Relaxed point defects in Sb2AsS2 (C2/m)

Each is one defect in a periodic cell, named by the atoms that it adds and removes. Nearby atoms may have rearranged, and its site needn't be the most stable one. Unless it was free, the lattice is the bulk crystal's, which may come from another functional.

One S vacancy (As12S23Sb24), relaxed in r2SCAN+D4:
59
Lattice="-10.9181 0 0.1301 0 -11.8444 0 16.288 -11.8444 11.2609" pbc="T T T"
S -1.548 -9.89 0.904
S -6.995 -7.877 0.918
S -1.525 -5.922 0.878
S -6.995 -3.967 0.918
S -1.548 -1.955 0.904
Sb -9.077 -11.844 1.014
Sb -3.972 -9.879 1.194
Sb 1.519 -7.895 1.224
Sb -3.925 -5.922 1.233
Sb 1.519 -3.95 1.224
Sb -3.972 -1.965 1.194
S 1.795 -13.87 2.964
S -3.693 -11.844 3.05
S 1.795 -9.819 2.964
S 1.786 -5.922 3.012
S -3.686 -7.886 3.06
S -3.686 -3.959 3.06
Sb 4.146 -13.841 3.731
Sb -1.288 -11.844 3.722
Sb 4.146 -9.848 3.731
Sb -1.304 -7.898 3.799
Sb 4.186 -5.922 3.774
Sb -1.304 -3.946 3.799
As 3.889 -11.844 5.516
As 3.915 -15.792 5.574
As -1.559 -13.791 5.572
As -1.559 -9.897 5.572
As 3.915 -7.897 5.574
As -1.535 -5.922 5.615
As 6.945 -13.839 5.738
As 6.945 -9.85 5.738
As 6.981 -17.767 5.853
As 1.497 -15.792 5.858
As 1.484 -11.844 5.854
As 1.497 -7.897 5.858
Sb 6.583 -11.844 7.494
Sb 6.724 -19.776 7.622
Sb 6.724 -15.758 7.622
Sb 1.212 -17.767 7.664
Sb 1.237 -13.818 7.667
Sb 1.237 -9.871 7.667
S 9.114 -19.825 8.346
S 9.114 -15.708 8.346
S 8.986 -11.844 8.288
S 3.594 -17.767 8.433
S 3.595 -13.817 8.436
S 3.595 -9.872 8.436
Sb 9.188 -21.761 10.107
Sb 9.188 -13.773 10.107
Sb 3.819 -19.747 10.255
Sb 9.283 -17.767 10.319
Sb 3.819 -15.786 10.255
Sb 14.786 -11.844 10.263
S 6.809 -21.75 10.485
S 12.322 -19.753 10.466
S 6.877 -17.767 10.487
S 12.322 -15.78 10.466
S 6.809 -13.783 10.485
S 12.34 -11.844 10.495

One S vacancy (As10S19Sb20), loosely relaxed in r2SCAN+rVV10:
49
Lattice="10.8917 0 -0.1349 5.4458 -9.8781 -0.0674 -5.3514 0 -11.3521" pbc="T T T"
S 9.466 -7.941 -10.603
S 4.04 -5.911 -10.643
S 4.009 -1.972 -10.586
S -1.449 -3.919 -10.54
Sb 7.038 -7.952 -10.383
Sb -3.51 -0.077 -10.441
Sb 7.038 -3.995 -10.255
Sb 1.58 -2.003 -10.262
Sb 1.647 -5.974 -10.208
S 1.944 -7.94 -8.47
S 7.306 -5.905 -8.475
S 7.291 -1.968 -8.536
S 1.884 -3.961 -8.426
S 1.861 -0.049 -8.421
Sb 9.712 -5.92 -7.761
Sb 4.279 -0.013 -7.767
Sb 4.31 -7.942 -7.709
Sb 4.294 -3.95 -7.691
Sb -1.228 -1.999 -7.635
As 9.436 -7.927 -5.988
As 4.027 -5.955 -5.905
As 9.435 -3.961 -5.904
As 3.996 -1.961 -5.89
As -1.466 -0.026 -5.81
As 7.018 -7.919 -5.712
As 1.624 -5.949 -5.607
As 7.007 -3.943 -5.623
As 1.583 -2.013 -5.59
As 7.014 -0.018 -5.645
Sb 12.206 -7.907 -3.91
Sb 6.706 -5.954 -3.886
Sb 6.734 -1.973 -3.786
Sb 1.237 -0.005 -3.82
Sb 1.352 -3.972 -3.734
S 9.162 -5.929 -3.167
S 9.083 -9.862 -3.135
S 9.127 -1.94 -3.084
S 3.689 -7.899 -3.011
S 3.716 -3.929 -2.97
Sb 9.316 -7.808 -1.413
Sb 14.834 -9.816 -1.233
Sb 3.911 -5.856 -1.179
Sb 9.346 -3.859 -1.219
Sb 3.789 -1.796 -1.071
S 12.388 -9.855 -0.963
S 6.936 -7.925 -0.965
S 12.387 -5.953 -0.962
S 1.398 -1.993 -0.974
S 6.93 -3.943 -0.949

One S vacancy (As10S19Sb20, charge +2), loosely relaxed in r2SCAN+rVV10:
49
Lattice="10.8917 0 -0.1349 5.4458 -9.8781 -0.0674 -5.3514 0 -11.3521" pbc="T T T"
S 9.514 -7.927 -10.661
S 4.052 -6 -10.643
S -1.381 -3.874 -10.573
S 4.09 -1.955 -10.609
S -1.376 -0.028 -10.469
Sb 7.092 -7.94 -10.365
Sb 1.588 -5.943 -10.272
Sb 7.036 -3.964 -10.33
Sb 1.669 -1.984 -10.284
Sb -3.792 -0.017 -10.206
S 7.304 -9.874 -8.502
S 7.361 -5.872 -8.538
S 1.988 -4.002 -8.48
S 7.328 -1.996 -8.485
S 1.878 -7.875 -8.436
Sb 9.688 -9.874 -7.786
Sb 4.295 -7.796 -7.776
Sb 9.756 -5.954 -7.696
Sb -1.153 -2.085 -7.711
Sb 4.348 -3.915 -7.594
As -1.458 -0.008 -5.984
As 9.393 -7.965 -5.905
As 9.421 -3.953 -5.911
As 6.956 -7.798 -5.774
As 3.974 -5.931 -5.842
As 3.94 -1.894 -5.825
As 1.527 -2.083 -5.715
As 1.543 -5.93 -5.589
As 7 -3.943 -5.635
As 7.046 0 -5.616
Sb 6.104 -9.877 -4.303
Sb 12.143 -7.892 -3.891
Sb 6.728 -5.935 -3.822
Sb 1.29 -3.948 -3.764
Sb 6.718 -1.975 -3.807
S 3.659 -7.921 -3.059
S 9.136 -5.901 -3.096
S 9.125 -1.949 -3.122
S 3.69 -4.002 -3.032
Sb 9.383 -3.856 -1.365
Sb 3.917 -6.013 -1.32
Sb 14.853 -9.861 -1.221
Sb 9.358 -7.733 -1.131
S 12.427 -9.872 -0.968
S 12.408 -5.924 -1.006
Sb 3.904 -2.106 -1.029
S 6.965 -7.928 -0.95
S 6.973 -3.942 -0.946
S 1.496 -1.921 -0.896

One S vacancy (As10S19Sb20, charge -2), loosely relaxed in r2SCAN+rVV10:
49
Lattice="10.8917 0 -0.1349 5.4458 -9.8781 -0.0674 -5.3514 0 -11.3521" pbc="T T T"
S 9.463 -7.887 -10.669
S 4.159 -5.9 -10.702
S 4.063 -1.939 -10.561
Sb 7.032 -7.896 -10.367
S -1.407 -4.057 -10.408
Sb 1.66 -2.017 -10.357
Sb 1.807 -6.015 -10.338
Sb 7.063 -3.975 -10.3
S -1.38 -0.105 -10.309
Sb -3.818 -0.014 -10.254
S 7.252 -9.84 -8.511
S 1.917 -7.814 -8.453
S 1.873 -4.008 -8.466
S 7.282 -5.96 -8.439
S 7.228 -2.021 -8.442
Sb 9.643 -9.814 -7.832
Sb 9.692 -5.896 -7.742
Sb 4.254 -3.953 -7.703
Sb -1.255 -1.969 -7.68
Sb 4.294 -7.856 -7.645
As 3.928 -9.875 -5.896
As 9.356 -7.892 -5.947
As 9.386 -3.909 -5.92
As 3.981 -1.916 -5.927
As 3.967 -5.88 -5.824
As 12.409 -9.812 -5.734
As 6.934 -7.83 -5.672
As 6.963 -3.911 -5.623
As 1.59 -1.951 -5.606
As 1.555 -5.867 -5.543
Sb 6.646 -9.828 -3.898
Sb 12.198 -7.854 -3.857
Sb 6.777 -5.871 -3.782
Sb 6.714 -1.904 -3.82
Sb 1.354 -3.881 -3.72
S 9.186 -5.802 -3.189
S 9.103 -1.89 -3.149
S 3.698 -7.89 -3.027
S 3.713 -3.871 -2.975
Sb 8.973 -8.998 -2.429
Sb 14.836 -9.852 -1.351
Sb 9.426 -4.075 -1.331
Sb 3.945 -5.805 -1.127
S 12.401 -9.85 -0.995
S 7.117 -8.119 -0.992
S 12.415 -5.915 -1.032
S 7.005 -3.891 -0.99
Sb 3.989 -1.67 -1.031
S 1.559 -1.962 -0.723

One S vacancy (As10S19Sb20, charge -1, atomic moments summing to 0.5 μB), loosely relaxed in r2SCAN+rVV10:
49
Lattice="10.8917 0 -0.1349 5.4458 -9.8781 -0.0674 -5.3514 0 -11.3521" pbc="T T T"
S 9.481 -7.904 -10.67
S 4.111 -5.922 -10.683
S 4.075 -2.013 -10.627
S -1.396 -3.928 -10.534
Sb 7.053 -7.905 -10.433
Sb 1.631 -9.877 -10.272
Sb 1.746 -5.965 -10.294
Sb 7.061 -3.956 -10.28
Sb 1.67 -1.996 -10.308
S -1.382 -0.116 -10.333
S 7.328 -5.902 -8.501
S 1.845 -0.007 -8.46
S 1.919 -7.829 -8.442
S 1.899 -3.957 -8.42
S 7.274 -2.036 -8.427
Sb 9.679 -9.848 -7.827
Sb 9.73 -5.889 -7.761
Sb 4.312 -7.861 -7.66
Sb 4.283 -3.941 -7.668
Sb -1.205 -1.978 -7.643
As 9.365 -7.895 -5.985
As 3.961 -9.869 -5.888
As 9.429 -3.935 -5.904
As 4.016 -1.915 -5.882
As 12.439 -9.828 -5.751
As 3.972 -5.896 -5.831
As 6.933 -7.83 -5.742
As 1.556 -5.863 -5.552
As 7.005 -3.884 -5.647
As 1.629 -1.917 -5.544
Sb 6.685 -9.74 -3.886
Sb 12.17 -7.871 -3.899
Sb 6.7 -5.875 -3.869
Sb 6.739 -1.905 -3.816
Sb 1.345 -3.889 -3.703
S 9.097 -6.008 -3.158
S 9.124 -1.909 -3.149
S 3.669 -7.898 -3.049
S 3.714 -3.924 -2.981
Sb 8.924 -8.719 -2.28
Sb 14.841 -9.875 -1.37
Sb 9.381 -4.116 -1.257
Sb 3.942 -5.875 -1.205
S 12.407 -9.858 -0.993
S 12.412 -5.936 -1.021
S 6.965 -3.927 -0.999
Sb 3.933 -1.768 -0.979
S 6.976 -8.04 -0.917
S 1.505 -1.912 -0.783

One S vacancy (As10S19Sb20, charge +1, atomic moments summing to 0.5 μB), loosely relaxed in r2SCAN+rVV10:
49
Lattice="10.8917 0 -0.1349 5.4458 -9.8781 -0.0674 -5.3514 0 -11.3521" pbc="T T T"
S 9.46 -7.888 -10.665
S 4.038 -5.932 -10.648
S -1.422 -3.981 -10.56
S 4.015 -1.985 -10.605
Sb 2.282 -9.854 -10.363
Sb 7.024 -7.918 -10.391
Sb 7.06 -3.936 -10.283
Sb 1.58 -1.961 -10.308
Sb 1.63 -5.919 -10.196
S 7.283 -5.901 -8.5
S 7.291 -1.95 -8.531
S 1.882 -0.007 -8.466
S 1.894 -7.915 -8.424
S 1.871 -3.954 -8.442
Sb 9.684 -5.937 -7.797
Sb 4.287 -0.014 -7.756
Sb 4.282 -7.934 -7.659
Sb 4.273 -3.961 -7.704
Sb -1.207 -1.995 -7.612
As 9.419 -7.922 -5.996
As 3.993 -5.922 -5.868
As 9.429 -3.986 -5.935
As 3.969 -1.97 -5.907
As -1.489 -0.032 -5.782
As 6.999 -7.907 -5.722
As 1.546 -1.977 -5.661
As 6.984 -0.018 -5.66
As 1.585 -5.939 -5.598
As 6.999 -3.971 -5.622
Sb 12.181 -7.913 -3.905
Sb 6.693 -5.972 -3.867
Sb 1.222 -3.918 -3.811
Sb 6.71 -1.981 -3.821
Sb 1.236 -0.006 -3.849
S 9.136 -5.977 -3.129
S 9.103 -1.956 -3.102
S 3.647 -0.011 -3.134
S 3.672 -7.937 -3.043
S 3.629 -3.895 -3.026
Sb 14.82 -9.848 -1.368
Sb 9.332 -7.794 -1.38
Sb 3.869 -1.979 -1.382
Sb 9.365 -3.854 -1.176
Sb 3.901 -5.943 -1.066
S 12.39 -9.868 -1.002
S 12.366 -5.944 -0.997
S 6.941 -3.954 -0.936
S 6.952 -8.028 -0.848
S 1.506 -1.834 -0.811

One S vacancy (As10S19Sb20, charge +3, atomic moments summing to 0.6 μB), loosely relaxed in r2SCAN+rVV10:
49
Lattice="10.8917 0 -0.1349 5.4458 -9.8781 -0.0674 -5.3514 0 -11.3521" pbc="T T T"
S 9.511 -7.932 -10.639
S 4.05 -6.008 -10.646
S -1.385 -3.878 -10.552
S 4.086 -1.96 -10.593
S -1.377 -0.046 -10.47
Sb 7.087 -7.942 -10.363
Sb 1.588 -5.949 -10.296
Sb 7.029 -3.968 -10.334
Sb 1.664 -1.987 -10.271
Sb -3.799 -0.021 -10.23
S 7.338 -5.878 -8.533
S 1.985 -4.014 -8.491
S 7.306 -2.002 -8.496
S 1.859 -7.88 -8.449
S 1.839 -0.015 -8.426
Sb 4.261 -7.807 -7.794
Sb 9.722 -5.973 -7.685
Sb -1.186 -2.102 -7.713
Sb 4.223 -0.02 -7.726
Sb 4.328 -3.932 -7.582
As -1.485 -0.014 -6.004
As 9.38 -7.987 -5.907
As 9.409 -3.963 -5.914
As 6.962 -7.797 -5.755
As 3.968 -5.951 -5.847
As 3.929 -1.9 -5.821
As 1.532 -2.095 -5.701
As 1.551 -5.934 -5.581
As 7.002 -3.937 -5.623
As 7.036 -0.004 -5.6
Sb 0.626 -0.005 -4.268
Sb 12.182 -7.891 -3.879
Sb 6.756 -5.919 -3.809
Sb 1.316 -3.952 -3.757
Sb 6.744 -1.968 -3.785
S 9.161 -5.894 -3.099
S 9.141 -1.94 -3.107
S 3.687 -7.921 -3.042
S 3.705 -4.01 -3.022
Sb 9.393 -3.861 -1.356
Sb 3.923 -6.008 -1.304
Sb 14.86 -9.863 -1.186
Sb 9.367 -7.732 -1.142
S 12.434 -9.874 -0.969
S 6.971 -7.932 -0.965
S 12.412 -5.933 -1.001
S 6.981 -3.945 -0.959
Sb 3.921 -2.102 -1.007
S 1.508 -1.921 -0.901

One S vacancy (As10S19Sb20, charge +2), relaxed in HSE06:
49
Lattice="10.8917 0 -0.1349 5.4458 -9.8781 -0.0674 -5.3514 0 -11.3521" pbc="T T T"
S 9.505 -7.811 -10.72
S 4.06 -5.929 -10.668
S -1.359 -4.013 -10.557
S 4.046 -2.063 -10.626
Sb 1.65 -5.965 -10.458
Sb 7.123 -3.904 -10.539
Sb 7.101 -7.856 -10.355
Sb 1.632 -2.015 -10.315
Sb 11.816 -9.872 -9.673
S 7.455 -9.866 -8.611
S 7.303 -5.938 -8.542
S 1.846 -3.94 -8.485
S 1.885 -7.904 -8.353
S 7.281 -1.971 -8.4
Sb 9.659 -5.912 -7.856
Sb 4.198 -4.006 -7.801
Sb 4.297 -8 -7.621
Sb -1.167 -1.919 -7.581
Sb 4.226 -0.014 -7.525
As 9.451 -7.827 -5.957
As 9.444 -3.973 -6.005
As 3.993 -5.94 -5.934
As 3.991 -2.097 -5.896
As 7.028 -7.91 -5.724
As 1.559 -1.982 -5.687
As -1.477 -0.026 -5.724
As 1.6 -5.951 -5.576
As 7.031 -3.972 -5.638
As 7.003 -0.01 -5.61
Sb 12.224 -7.906 -3.885
Sb 6.773 -5.979 -3.878
Sb 1.291 -3.919 -3.853
Sb 1.265 -0.02 -3.88
Sb 6.759 -1.998 -3.837
S 9.172 -6.028 -3.157
S 3.702 -7.924 -3.061
S 3.672 -3.86 -3.1
S 9.126 -1.956 -3.098
S 3.627 -0.021 -3.132
Sb 14.805 -9.828 -1.515
Sb 3.872 -1.98 -1.471
Sb 9.308 -7.779 -1.394
Sb 9.429 -3.825 -1.141
S 12.447 -9.877 -1.007
Sb 3.986 -5.905 -1.028
S 12.451 -5.869 -1.004
S 6.973 -7.917 -0.879
S 7.012 -3.963 -0.937
S 1.58 -1.937 -0.805

One S vacancy (As10S19Sb20, charge +1, atomic moments summing to 0.5 μB), relaxed in HSE06:
49
Lattice="10.8917 0 -0.1349 5.4458 -9.8781 -0.0674 -5.3514 0 -11.3521" pbc="T T T"
S 9.457 -7.849 -10.65
S 4.014 -5.922 -10.666
S 4.009 -2.023 -10.588
S -1.426 -4.017 -10.519
Sb 7.044 -7.936 -10.428
Sb -3.216 -0.01 -10.383
Sb 1.593 -1.974 -10.342
Sb 7.082 -3.974 -10.17
Sb 1.643 -5.925 -10.121
S 7.284 -5.894 -8.466
S 7.342 -2.033 -8.519
S 1.906 -0.008 -8.51
S 1.883 -7.839 -8.405
S 1.879 -3.983 -8.438
Sb 9.661 -5.938 -7.754
Sb 4.235 -7.925 -7.667
Sb 4.249 -3.966 -7.687
Sb 4.26 -0.021 -7.743
Sb -1.196 -2.031 -7.574
As 9.414 -7.941 -6.002
As 3.988 -5.931 -5.88
As 9.431 -3.999 -5.91
As 3.954 -1.974 -5.921
As -1.501 -0.033 -5.824
As 7 -7.916 -5.734
As 1.539 -2.001 -5.666
As 6.98 -0.033 -5.69
As 1.59 -5.934 -5.557
As 7.012 -3.99 -5.596
Sb 12.183 -7.944 -3.937
Sb 6.725 -6.003 -3.874
Sb 6.717 -1.975 -3.856
Sb 1.247 -0.017 -3.899
Sb 1.268 -3.909 -3.794
S 3.634 0.001 -3.175
S 3.655 -7.977 -3.094
S 9.123 -6.019 -3.148
S 9.082 -1.919 -3.103
S 3.63 -3.832 -3.04
Sb 14.796 -9.805 -1.53
Sb 3.866 -1.897 -1.508
Sb 9.299 -7.721 -1.371
Sb 9.348 -3.774 -1.088
S 12.412 -9.866 -0.967
S 12.4 -5.976 -0.987
Sb 3.912 -5.91 -0.892
S 6.952 -3.886 -0.931
S 6.963 -8.065 -0.828
S 1.553 -1.802 -0.795

One S vacancy (As10S19Sb20), relaxed in HSE06:
49
Lattice="10.8917 0 -0.1349 5.4458 -9.8781 -0.0674 -5.3514 0 -11.3521" pbc="T T T"
S 9.463 -7.979 -10.624
S 4.024 -5.904 -10.646
S -1.472 -3.895 -10.578
S 4.001 -1.988 -10.609
Sb -3.542 -0.119 -10.578
Sb 7.065 -7.979 -10.478
Sb 1.675 -6 -10.152
Sb 1.605 -2.058 -10.229
Sb 7.072 -4.023 -10.113
S 7.34 -2.05 -8.5
S 1.921 -7.857 -8.425
S 7.334 -5.899 -8.443
S 1.902 -3.971 -8.423
S 1.877 -0.091 -8.443
Sb 4.26 -7.919 -7.704
Sb 9.707 -5.916 -7.727
Sb 4.28 -3.954 -7.656
Sb 4.242 -0.041 -7.748
Sb -1.217 -2.042 -7.574
As 9.435 -7.947 -6.006
As 4.015 -5.957 -5.895
As 9.452 -3.985 -5.871
As 3.993 -1.973 -5.873
As -1.47 -0.02 -5.834
As 7.023 -7.935 -5.731
As 7.018 -0.043 -5.658
As 1.613 -5.955 -5.604
As 7.029 -3.964 -5.607
As 1.588 -2.023 -5.573
Sb 12.22 -7.929 -3.948
Sb 6.745 -5.988 -3.901
Sb 1.361 -3.991 -3.75
Sb 6.756 -1.986 -3.804
Sb 1.263 -0.004 -3.843
S 9.149 -5.963 -3.185
S 9.074 -9.824 -3.122
S 9.107 -1.921 -3.08
S 3.67 -7.901 -3.028
S 3.687 -3.975 -2.988
Sb 9.319 -7.745 -1.456
Sb 14.816 -9.716 -1.309
Sb 3.878 -5.752 -1.18
Sb 9.318 -3.763 -1.157
S 12.404 -9.831 -0.967
S 12.394 -5.994 -0.96
S 1.386 -1.927 -0.997
Sb 3.756 -1.673 -1.047
S 6.968 -7.98 -0.929
S 6.932 -3.889 -0.948

One interstitial H atom (As10HS20Sb20, charge +1), relaxed in r2SCAN+rVV10:
51
Lattice="10.8852 0 -0.1349 5.4426 -9.8759 -0.0675 -5.3481 0 -11.3475" pbc="T T T"
S 9.502 -7.913 -10.675
S 4.042 -5.93 -10.602
S 4.064 -1.966 -10.612
S -1.394 -3.944 -10.536
S -1.38 -0.015 -10.515
Sb 7.081 -7.909 -10.348
Sb 1.601 -5.941 -10.275
Sb 7.053 -3.949 -10.336
Sb 1.644 -1.983 -10.282
Sb -3.797 -0.01 -10.203
S 7.314 -9.868 -8.506
S 7.35 -5.919 -8.507
S 1.924 -3.961 -8.455
S 7.324 -1.977 -8.488
S 1.877 -7.884 -8.431
Sb 9.744 -5.93 -7.752
Sb 4.287 -7.866 -7.746
Sb 4.309 -3.966 -7.685
Sb -1.154 -2.016 -7.672
Sb 4.268 0 -7.742
As 9.423 -7.926 -5.961
As 3.991 -5.936 -5.872
As 9.438 -3.952 -5.941
As 3.972 -1.964 -5.912
As -1.444 -0.001 -5.897
As 6.999 -7.831 -5.753
As 12.482 -9.874 -5.717
As 7.022 -3.961 -5.657
As 1.557 -2.047 -5.691
As 1.571 -5.92 -5.594
Sb 0.964 -0.001 -4.051
Sb 12.173 -7.889 -3.907
H 4.292 -0.167 -3.874
Sb 6.75 -5.936 -3.833
Sb 1.303 -3.943 -3.774
Sb 6.744 -1.986 -3.843
S 3.685 -7.902 -3.051
S 9.153 -5.914 -3.107
S 9.135 -1.966 -3.124
S 3.703 -3.969 -3.048
S 3.349 -0.004 -2.911
Sb 14.835 -9.854 -1.281
Sb 3.935 -5.957 -1.263
Sb 9.379 -3.881 -1.325
Sb 9.417 -7.737 -1.142
Sb 3.954 -2.081 -1.081
S 12.416 -9.867 -0.996
S 12.413 -5.914 -1.015
S 6.968 -3.944 -0.952
S 6.994 -7.89 -0.919
S 1.529 -1.981 -0.833

One interstitial H atom (As10HS20Sb20, charge -1), loosely relaxed in r2SCAN+rVV10:
51
Lattice="10.8852 0 -0.1349 5.4426 -9.8759 -0.0675 -5.3481 0 -11.3475" pbc="T T T"
H 0.049 -3.956 -11.273
S -1.353 -3.956 -10.65
Sb 6.857 -3.931 -10.699
S 9.479 -7.866 -10.647
S 4.045 -5.884 -10.544
S 4.05 -2.035 -10.547
S -1.401 -0.037 -10.518
Sb 1.599 -5.929 -10.286
Sb 1.604 -1.969 -10.301
Sb 7.087 -7.877 -10.188
Sb -3.799 -0.001 -10.079
S 7.349 -9.846 -8.464
S 7.27 -5.963 -8.459
S 7.264 -1.919 -8.468
S 1.909 -7.912 -8.409
S 1.833 -3.94 -8.39
Sb 9.667 -5.924 -7.789
Sb 9.751 -9.865 -7.728
Sb 4.234 -3.95 -7.723
Sb -1.239 -1.973 -7.666
Sb 4.315 -7.919 -7.648
As 9.433 -3.945 -5.965
As 9.451 -7.879 -5.923
As 3.997 -5.918 -5.868
As 3.999 -1.981 -5.874
As -1.447 -0.018 -5.791
As 7.016 -0.014 -5.65
As 7.03 -7.882 -5.64
As 1.581 -5.914 -5.58
As 7.032 -3.952 -5.614
As 1.585 -1.976 -5.58
Sb 6.705 -9.862 -3.855
Sb 12.15 -7.9 -3.92
Sb 6.818 -5.924 -3.775
Sb 6.788 -1.971 -3.794
Sb 1.34 -3.946 -3.732
S 9.198 -5.976 -3.099
S 3.743 -3.961 -3.058
S 9.183 -1.942 -3.11
S 3.665 -7.921 -3.026
S 3.669 -0.001 -3.015
Sb 9.368 -0.028 -1.353
Sb 9.37 -7.916 -1.324
Sb 3.969 -1.99 -1.162
Sb 3.958 -5.938 -1.143
S 12.398 -5.87 -1.043
Sb 9.53 -3.966 -0.955
S 6.968 -7.859 -0.924
S 1.519 -2.009 -0.913
S 6.971 -0.041 -0.934
S 6.901 -3.942 -0.762

One interstitial H atom (As10HS20Sb20, atomic moments summing to 0.5 μB), loosely relaxed in r2SCAN+rVV10:
51
Lattice="10.8852 0 -0.1349 5.4426 -9.8759 -0.0675 -5.3481 0 -11.3475" pbc="T T T"
H 0.029 -3.957 -11.199
S 9.486 -7.89 -10.672
S 4.07 -5.904 -10.579
S -1.259 -3.956 -10.585
S 4.071 -2.001 -10.584
Sb 6.917 -3.944 -10.485
S -1.392 -0.02 -10.538
Sb 7.079 -7.88 -10.275
Sb 1.644 -1.937 -10.255
Sb 1.647 -5.968 -10.242
Sb -3.799 -0.011 -10.141
S 7.351 -9.85 -8.472
S 7.306 -5.926 -8.502
S 7.309 -1.961 -8.497
S 1.918 -7.917 -8.407
S 1.88 -3.94 -8.408
Sb 9.704 -5.927 -7.777
Sb 9.749 -9.872 -7.728
Sb 4.267 -3.952 -7.682
Sb 4.322 -7.911 -7.645
Sb -1.187 -1.982 -7.644
As 9.434 -3.955 -5.952
As 9.433 -7.886 -5.929
As 3.993 -1.975 -5.853
As 3.994 -5.923 -5.849
As -1.444 -0.022 -5.789
As 7.015 -7.882 -5.643
As 1.574 -5.921 -5.599
As 7.023 -3.945 -5.633
As 1.573 -1.975 -5.6
As 7.023 -0.014 -5.645
Sb 6.687 -9.873 -3.859
Sb 12.142 -7.897 -3.924
Sb 6.759 -5.916 -3.802
Sb 1.299 -3.947 -3.768
Sb 6.751 -1.975 -3.804
S 9.147 -5.934 -3.083
S 3.69 -3.96 -3.052
S 9.145 -1.982 -3.077
S 3.658 -7.915 -3.038
S 3.649 0.001 -3.022
Sb 9.374 -7.894 -1.281
Sb 9.372 -0.011 -1.281
Sb 3.927 -5.962 -1.202
Sb 3.931 -1.941 -1.208
Sb 9.437 -3.951 -1.12
S 12.389 -5.875 -0.983
S 6.964 -7.88 -0.917
S 6.933 -3.947 -0.857
S 6.964 -0.014 -0.919
S 1.505 -2.019 -0.85

One interstitial Na atom (As10NaS20Sb20, charge +1), loosely relaxed in r2SCAN+rVV10:
51
Lattice="10.8852 0 -0.1349 5.4426 -9.8759 -0.0675 -5.3481 0 -11.3475" pbc="T T T"
S 4.1 -1.865 -10.757
S 9.463 -7.929 -10.657
S 4.109 -6.024 -10.727
S 4.038 -9.865 -10.573
S -1.417 -3.97 -10.469
Sb 1.695 -5.914 -10.399
Sb 7.037 -3.94 -10.446
Sb 1.683 -1.941 -10.422
Sb 1.614 -9.788 -10.265
Sb 7.038 -7.947 -10.324
S 2.413 -3.925 -8.868
S 7.155 -5.995 -8.506
S 7.152 -1.89 -8.509
S 1.81 -0.044 -8.457
S 1.829 -7.836 -8.447
Sb 4.209 -7.905 -7.657
Sb 9.478 -6.02 -7.737
Sb 4.201 -0.009 -7.685
Sb -1.423 -1.898 -7.595
Sb 4.612 -3.968 -7.482
Na 0.659 -3.935 -7.175
As 9.327 -7.944 -5.897
As 9.174 -3.964 -5.924
As 3.878 -9.857 -5.811
As 3.975 -5.978 -5.783
As 3.989 -1.935 -5.814
As 12.355 -9.836 -5.641
As 6.925 -7.956 -5.557
As 1.56 -5.935 -5.474
As 6.833 -3.988 -5.494
As 1.59 -1.969 -5.465
Sb 12.16 -7.887 -3.788
Sb 6.693 -6.002 -3.69
Sb 6.67 -1.937 -3.741
Sb 1.352 -3.954 -3.635
Sb 1.277 -0.032 -3.648
S 9.143 -5.938 -3.158
S 9.12 -1.974 -3.181
S 3.691 -7.817 -3.063
S 3.743 -3.958 -2.989
S 3.671 -0.078 -3.018
Sb 9.425 -3.931 -1.418
Sb 14.886 -9.851 -1.332
Sb 9.449 -7.884 -1.246
Sb 3.953 -1.944 -1.152
S 12.439 -9.853 -1.097
Sb 3.957 -5.925 -1.145
S 7.015 -7.899 -1.015
S 12.414 -5.893 -0.996
S 7.008 -3.955 -1.047
S 1.53 -1.984 -0.856

One interstitial Na atom (As10NaS20Sb20, charge -1), loosely relaxed in r2SCAN+rVV10:
51
Lattice="10.8852 0 -0.1349 5.4426 -9.8759 -0.0675 -5.3481 0 -11.3475" pbc="T T T"
Sb 1.063 -1.922 -11.108
S 9.519 -7.889 -10.676
S 3.977 -1.977 -10.657
S -1.463 -0.12 -10.654
S 4.082 -5.941 -10.578
S -1.442 -3.854 -10.635
Sb 7.007 -3.85 -10.476
Sb -3.908 -0.069 -10.388
Sb 7.137 -7.754 -10.201
Sb 1.697 -6.006 -10.114
S 1.898 -7.973 -8.456
S 7.382 -5.823 -8.531
Na 2.27 -1.965 -8.514
S 7.234 -1.958 -8.549
S 7.367 -9.388 -8.273
S 1.922 -4.408 -8.186
Sb 4.281 -7.926 -7.686
Sb 9.771 -5.918 -7.692
Sb -1.253 -1.965 -7.716
Sb 9.771 -9.701 -7.633
Sb 4.372 -4.111 -7.561
As 9.442 -3.895 -5.967
As 4.002 -1.97 -5.866
As 9.462 -7.792 -5.77
As -1.457 -0.039 -5.839
As 4.034 -6.043 -5.739
As 7.033 -7.848 -5.605
As 1.592 -5.989 -5.561
As 7.037 -3.949 -5.592
As 7.028 -0.017 -5.585
As 1.587 -1.984 -5.545
Sb 6.786 -9.849 -3.807
Sb 12.21 -7.908 -3.847
Sb 6.771 -5.914 -3.765
Sb 1.361 -3.994 -3.74
Sb 6.818 -1.99 -3.747
S 9.205 -9.796 -3.211
S 3.768 -4.067 -3.172
S 9.163 -5.904 -3.073
S 9.24 -1.987 -3.081
S 3.725 -7.945 -3.001
Sb 9.403 -7.884 -1.357
Sb 3.975 -5.975 -1.284
Sb 3.882 -1.999 -1.213
S 6.999 -0.009 -1.168
S 12.444 -5.878 -1.071
S 6.98 -3.91 -1.105
Sb 9.467 -3.825 -1.104
Sb 9.499 -0.134 -1.134
S 6.987 -7.935 -1.02
S 1.235 -1.962 -0.884
